Relaxed structures: I-42d CuGaTe2(110) on Cmcm TlI(010)

3 cells of CuGaTe2(110) on 6 of TlI(010), with [001] along [10-2]; the film is strained by −0.9% and −4.9% in the plane and +2.9% along its normal. The learned potential PET-MAD placed the film on the substrate, for up to three pairs of terminations. DFT then relaxed up to 6 Å on each side of the interface, with the rest of the substrate held and the rest of the film rigid, and the same atoms of each slab alone.

The interface (33 Cu, 33 Ga, 36 I, 66 Te and 36 Tl atoms), relaxed in r2SCAN+rVV10:
204
Lattice="4.5926 10.4305 0 -13.7779 0 0 0 0 56" pbc="T T F"
Tl -11.484 3.899 6.838
Tl -6.891 3.899 6.838
Tl -2.299 3.899 6.838
Tl -6.891 9.114 6.838
Tl -2.299 9.114 6.838
Tl 2.294 9.114 6.838
I -9.191 1.3 7.196
I -4.598 1.3 7.196
I -0.006 1.3 7.196
I -9.191 6.515 7.196
I -4.598 6.515 7.196
I -0.006 6.515 7.196
I -11.475 3.916 10.149
I -6.882 3.916 10.149
I -2.289 3.916 10.149
I -6.882 9.131 10.149
I -2.289 9.131 10.149
I 2.303 9.131 10.149
Tl -9.184 1.306 10.511
Tl -4.592 1.306 10.511
Tl 0.001 1.306 10.511
Tl -9.184 6.521 10.511
Tl -4.592 6.521 10.511
Tl 0.001 6.521 10.511
Tl -9.185 3.911 13.25
Tl -4.593 3.911 13.25
Tl 0 3.911 13.25
Tl -9.185 9.127 13.25
Tl -4.593 9.127 13.25
Tl 0 9.127 13.25
I -11.482 1.304 13.648
I -6.889 1.304 13.648
I -2.296 1.304 13.648
I -6.889 6.519 13.648
I -2.296 6.519 13.648
I 2.296 6.519 13.648
I -9.185 3.911 16.571
I -4.593 3.911 16.571
I 0 3.911 16.571
I -9.185 9.127 16.571
I -4.593 9.127 16.571
I 0 9.127 16.571
Tl -11.482 1.304 16.97
Tl -6.889 1.304 16.97
Tl -2.296 1.304 16.97
Tl -6.889 6.519 16.97
Tl -2.296 6.519 16.97
Tl 2.296 6.519 16.97
Tl -6.863 3.923 19.477
Tl -11.454 3.9 19.735
Tl -2.305 3.93 19.744
Tl -2.268 9.061 19.705
Tl 2.322 9.098 19.67
Tl -6.899 9.172 19.713
I -9.091 1.317 20.066
I -4.627 1.305 20.091
I -0.034 1.339 20.129
I -9.102 6.492 20.145
I -4.661 6.508 20.115
I 0.041 6.472 20.153
I 2.358 9.025 22.936
I -11.326 3.831 23.013
I -2.403 4.003 23.039
I -2.211 8.983 22.994
I -6.905 9.352 22.999
Tl -9.057 1.176 23.399
Tl -4.426 1.141 23.468
Tl -0.067 1.431 23.486
Tl 0.072 6.34 23.502
Tl -4.648 6.731 23.495
Tl -9.143 6.584 23.581
I -6.697 3.86 24.638
Te 0.127 3.885 26.476
Te -5.987 0.382 26.569
Te -7.399 7.446 26.607
Te -9.759 2.155 26.789
Te -3.578 5.594 26.759
Te 2.534 9.116 26.806
Ga -6.189 5.207 26.938
Cu -8.277 0.24 27.499
Ga -12.244 2.076 27.492
Cu -2.111 3.672 27.488
Cu -9.704 7.209 27.486
Ga 0.025 8.946 27.461
Cu 0.629 4.803 28.836
Cu -5.54 1.399 28.882
Cu -7.069 8.385 28.947
Te -10.659 5.497 29.035
Ga -3.152 6.776 29.041
Te -3.037 2.016 29.081
Ga -9.179 3.331 29.073
Te -6.623 3.723 29.08
Te -4.566 8.975 29.086
Ga 3.006 10.274 29.109
Te -12.796 0.24 29.209
Te -0.552 7.106 29.169
Te -5.956 0.257 31.177
Te 0.16 3.745 31.175
Cu -6.218 5.015 31.245
Te -7.503 7.203 31.185
Cu -12.315 1.579 31.312
Te -9.835 2.057 31.287
Ga -2.405 3.295 31.271
Te -3.741 5.527 31.291
Ga -10.064 6.751 31.258
Cu -0.098 8.49 31.263
Te 2.38 8.986 31.311
Ga -3.921 10.241 31.273
Te -12.931 0.284 33.395
Ga -5.444 1.542 33.441
Cu -9.284 3.273 33.437
Te -6.807 3.761 33.395
Ga 0.68 5.019 33.441
Cu -3.16 6.75 33.437
Te -0.684 7.238 33.395
Ga -6.975 8.496 33.441
Cu 2.963 10.227 33.437
Te -2.887 1.989 33.478
Te -10.541 5.466 33.478
Te -4.418 8.943 33.478
Ga -12.331 1.542 35.616
Te -9.773 1.99 35.579
Cu -2.396 3.273 35.62
Ga -6.207 5.019 35.616
Te -3.65 5.467 35.579
Cu -10.05 6.75 35.62
Ga -0.084 8.496 35.616
Te 2.473 8.944 35.579
Cu -3.927 10.227 35.62
Te -6.042 0.282 35.663
Te 0.081 3.759 35.663
Te -7.573 7.236 35.663
Te -12.838 0.251 37.844
Cu -5.457 1.535 37.802
Te -2.98 2.022 37.76
Ga -9.271 3.281 37.807
Te -6.714 3.727 37.844
Cu 0.667 5.012 37.802
Te -10.634 5.499 37.76
Ga -3.147 6.758 37.807
Te -0.591 7.204 37.844
Cu -6.988 8.489 37.802
Te -4.511 8.976 37.76
Ga 2.976 10.235 37.807
Te -5.946 0.252 39.944
Te 0.177 3.728 39.944
Te -7.477 7.205 39.944
Cu -12.346 1.534 39.985
Te -9.869 2.021 40.029
Ga -2.38 3.281 39.982
Cu -6.223 5.011 39.985
Te -3.746 5.498 40.029
Ga -10.034 6.758 39.982
Cu -0.099 8.488 39.985
Te 2.378 8.974 40.029
Ga -3.911 10.234 39.982
Te -12.931 0.284 42.126
Te -6.807 3.761 42.126
Te -0.684 7.238 42.126
Ga -5.444 1.542 42.173
Te -2.887 1.989 42.209
Cu -9.284 3.273 42.168
Ga 0.68 5.019 42.173
Te -10.541 5.466 42.209
Cu -3.16 6.75 42.168
Ga -6.975 8.496 42.173
Te -4.418 8.943 42.209
Cu 2.963 10.227 42.168
Ga -12.317 1.527 44.336
Te -9.769 2.023 44.315
Cu -2.392 3.297 44.327
Ga -6.194 5.004 44.336
Te -3.645 5.5 44.315
Cu -10.046 6.774 44.327
Ga -0.07 8.481 44.336
Te 2.478 8.976 44.315
Cu -3.922 10.251 44.327
Te -6.023 0.279 44.433
Te 0.101 3.756 44.433
Te -7.554 7.233 44.433
Te -3.077 2.058 46.445
Te -10.731 5.534 46.445
Te -4.607 9.011 46.445
Te -12.822 0.216 46.532
Ga -9.286 3.37 46.537
Te -6.699 3.693 46.532
Ga -3.162 6.847 46.537
Te -0.576 7.17 46.532
Ga 2.961 10.323 46.537
Cu -5.585 1.347 46.77
Cu 0.538 4.824 46.77
Cu -7.116 8.301 46.77
Ga -8.157 0.266 48.12
Cu -12.194 2.059 48.091
Ga -2.033 3.743 48.12
Cu -6.07 5.536 48.091
Ga -9.688 7.219 48.12
Cu 0.053 9.013 48.091
Te -9.756 2.194 48.817
Te -3.632 5.671 48.817
Te 2.491 9.147 48.817
Te -5.876 0.395 49.146
Te 0.248 3.872 49.146
Te -7.407 7.348 49.146

The strained slab of I-42d CuGaTe2(110) alone (33 Cu, 33 Ga and 66 Te atoms), relaxed in r2SCAN+rVV10:
132
Lattice="4.5926 10.4305 0 -13.7779 0 0 0 0 35.84" pbc="T T F"
Te -5.99 0.418 6.589
Te 0.134 3.895 6.588
Te -7.521 7.372 6.589
Te -9.725 2.154 6.906
Te -3.602 5.631 6.906
Te 2.522 9.108 6.906
Cu -8.222 0.249 7.64
Ga -12.233 2.079 7.578
Cu -2.098 3.726 7.64
Ga -6.109 5.555 7.578
Cu -9.753 7.203 7.64
Ga 0.014 9.032 7.578
Cu -5.512 1.334 8.942
Cu 0.611 4.811 8.942
Cu -7.043 8.288 8.942
Te -3.018 2.012 9.188
Ga -9.206 3.323 9.187
Te -10.672 5.489 9.188
Ga -3.083 6.8 9.187
Te -4.549 8.966 9.188
Ga 3.041 10.277 9.187
Te -12.752 0.197 9.279
Te -6.629 3.674 9.279
Te -0.505 7.15 9.279
Te -5.964 0.259 11.282
Te 0.16 3.736 11.282
Te -7.495 7.213 11.282
Cu -12.329 1.552 11.395
Te -9.849 2.049 11.408
Ga -2.403 3.284 11.385
Cu -6.205 5.028 11.395
Te -3.726 5.526 11.408
Ga -10.057 6.76 11.385
Cu -0.082 8.505 11.395
Te 2.398 9.002 11.408
Ga -3.933 10.237 11.385
Te -12.929 0.279 13.509
Te -6.806 3.756 13.509
Te -0.682 7.233 13.509
Ga -5.442 1.537 13.556
Te -2.885 1.984 13.593
Cu -9.282 3.268 13.551
Ga 0.682 5.014 13.556
Te -10.54 5.461 13.593
Cu -3.159 6.745 13.551
Ga -6.973 8.491 13.556
Te -4.416 8.938 13.593
Cu 2.965 10.222 13.551
Ga -12.329 1.537 15.731
Te -9.772 1.985 15.693
Cu -2.394 3.268 15.734
Ga -6.205 5.014 15.731
Te -3.648 5.462 15.693
Cu -10.048 6.745 15.734
Ga -0.082 8.491 15.731
Te 2.475 8.939 15.693
Cu -3.925 10.222 15.734
Te -6.04 0.277 15.778
Te 0.083 3.754 15.778
Te -7.571 7.231 15.778
Cu -5.455 1.53 17.917
Te -2.978 2.018 17.875
Ga -9.269 3.276 17.922
Cu 0.669 5.007 17.917
Te -10.633 5.494 17.875
Ga -3.146 6.753 17.922
Cu -6.986 8.483 17.917
Te -4.509 8.971 17.875
Ga 2.978 10.229 17.922
Te -12.836 0.246 17.958
Te -6.712 3.722 17.958
Te -0.589 7.199 17.958
Te -5.944 0.247 20.059
Cu -12.345 1.53 20.1
Te -9.867 2.016 20.144
Ga -2.378 3.276 20.097
Te 0.179 3.723 20.059
Cu -6.221 5.006 20.1
Te -3.744 5.493 20.144
Ga -10.033 6.753 20.097
Te -7.475 7.2 20.059
Cu -0.097 8.483 20.1
Te 2.38 8.969 20.144
Ga -3.909 10.229 20.097
Te -12.929 0.279 22.241
Te -6.806 3.756 22.241
Te -0.682 7.233 22.241
Ga -5.442 1.537 22.287
Te -2.885 1.984 22.324
Cu -9.282 3.268 22.283
Ga 0.682 5.014 22.287
Te -10.54 5.461 22.324
Cu -3.159 6.745 22.283
Ga -6.973 8.491 22.287
Te -4.416 8.938 22.324
Cu 2.965 10.222 22.283
Te -9.767 2.018 24.429
Cu -2.39 3.292 24.442
Te -3.643 5.495 24.429
Cu -10.044 6.769 24.442
Te 2.48 8.972 24.429
Cu -3.921 10.246 24.442
Te -6.021 0.274 24.548
Ga -12.315 1.522 24.451
Te 0.103 3.751 24.548
Ga -6.192 4.999 24.451
Te -7.552 7.228 24.548
Ga -0.068 8.476 24.451
Te -12.821 0.211 26.647
Te -3.075 2.053 26.559
Te -6.697 3.688 26.647
Te -10.729 5.529 26.559
Te -0.574 7.165 26.647
Te -4.606 9.006 26.559
Ga -9.284 3.365 26.651
Ga -3.16 6.842 26.651
Ga 2.963 10.319 26.651
Cu -5.583 1.342 26.885
Cu 0.54 4.819 26.885
Cu -7.114 8.296 26.885
Ga -8.155 0.261 28.235
Cu -12.192 2.054 28.205
Ga -2.031 3.738 28.235
Cu -6.068 5.531 28.205
Ga -9.686 7.214 28.235
Cu 0.055 9.008 28.205
Te -9.754 2.189 28.932
Te -3.63 5.666 28.932
Te 2.493 9.142 28.932
Te -5.874 0.39 29.261
Te 0.25 3.867 29.261
Te -7.405 7.343 29.261
